Relaxed surfaces of SnSe (P63mc)

Miller indices refer to the conventional cell with roughly a = 3.9 Å, c = 11.9 Å. A slab's termination, or an adsorbate's site, needn't be the most stable one. Unless it was free, the lattice is the bulk crystal's, which may come from another functional.

A (0001) slab (2 Se and 2 Sn atoms), relaxed in r2SCAN with the first 2 atoms held:
4
Lattice="3.8846 0 0 -1.9423 3.3642 0 0 0 21.6996" pbc="T T F"
Sn 0 2.243 8.685
Se 0 2.243 13.014
Se 1.942 1.121 7.15
Sn 1.942 1.121 14.551

A (10-10) slab (20 Se and 20 Sn atoms), relaxed in r2SCAN with the first 16 atoms held:
40
Lattice="3.8846 0 0 0 23.4971 0 0 0 28.858" pbc="T T F"
Sn 1.942 5.882 11.626
Se 1.942 10.21 11.626
Sn 1.942 17.63 11.626
Se 1.942 21.959 11.626
Sn 1.942 0.007 13.868
Se 1.942 4.336 13.868
Sn 1.942 11.756 13.868
Se 1.942 16.085 13.868
Sn 0 5.882 14.99
Se 0 10.21 14.99
Sn 0 17.63 14.99
Se 0 21.959 14.99
Sn 0 0.007 17.232
Se 0 4.336 17.232
Sn 0 11.756 17.232
Se 0 16.085 17.232
Sn 1.942 11.714 6.799
Sn 1.942 23.462 6.799
Sn 0 3.989 8.039
Sn 0 15.738 8.039
Se 0 10.529 8.254
Se 0 22.278 8.254
Se 1.942 2.154 8.445
Se 1.942 13.903 8.445
Sn 0 0.132 10.667
Se 0 4.202 10.736
Sn 0 11.88 10.667
Se 0 15.951 10.736
Se 1.942 10.077 18.122
Se 1.942 21.825 18.122
Sn 1.942 6.006 18.191
Sn 1.942 17.755 18.191
Se 0 8.029 20.414
Se 0 19.777 20.414
Se 1.942 4.655 20.604
Se 1.942 16.404 20.604
Sn 1.942 9.864 20.819
Sn 1.942 21.612 20.819
Sn 0 5.839 22.06
Sn 0 17.588 22.06

A (11-21) slab (14 Se and 14 Sn atoms), relaxed in r2SCAN with the first 12 atoms held:
28
Lattice="6.7283 0 0 3.3642 11.908 0 0 0 26.9879" pbc="T T F"
Se 7.85 9.123 10.973
Sn 5.607 10.648 11.225
Se 2.243 3.011 11.931
Sn 4.486 4.536 12.183
Se 4.486 8.807 12.889
Sn 8.971 10.331 13.141
Se 5.607 2.694 13.847
Sn 7.85 4.219 14.099
Se 7.85 8.49 14.805
Sn 5.607 10.014 15.057
Se 2.243 2.377 15.763
Sn 4.486 3.902 16.015
Sn 5.379 11.52 7.078
Se 8.088 11.721 7.505
Sn 4.49 2.576 7.559
Se 1.836 2.193 8.027
Se 4.478 9.778 8.937
Sn 7.856 4.179 9.716
Sn 9.171 11.344 9.951
Se 5.477 2.993 10.135
Sn 9.169 10.261 16.483
Se 4.478 8.448 16.949
Se 5.472 1.778 17.459
Sn 1.127 2.757 18.227
Se 8.079 9.832 18.924
Se 1.83 0.349 19.214
Sn 5.372 9.504 19.266
Sn 4.49 0.553 19.765
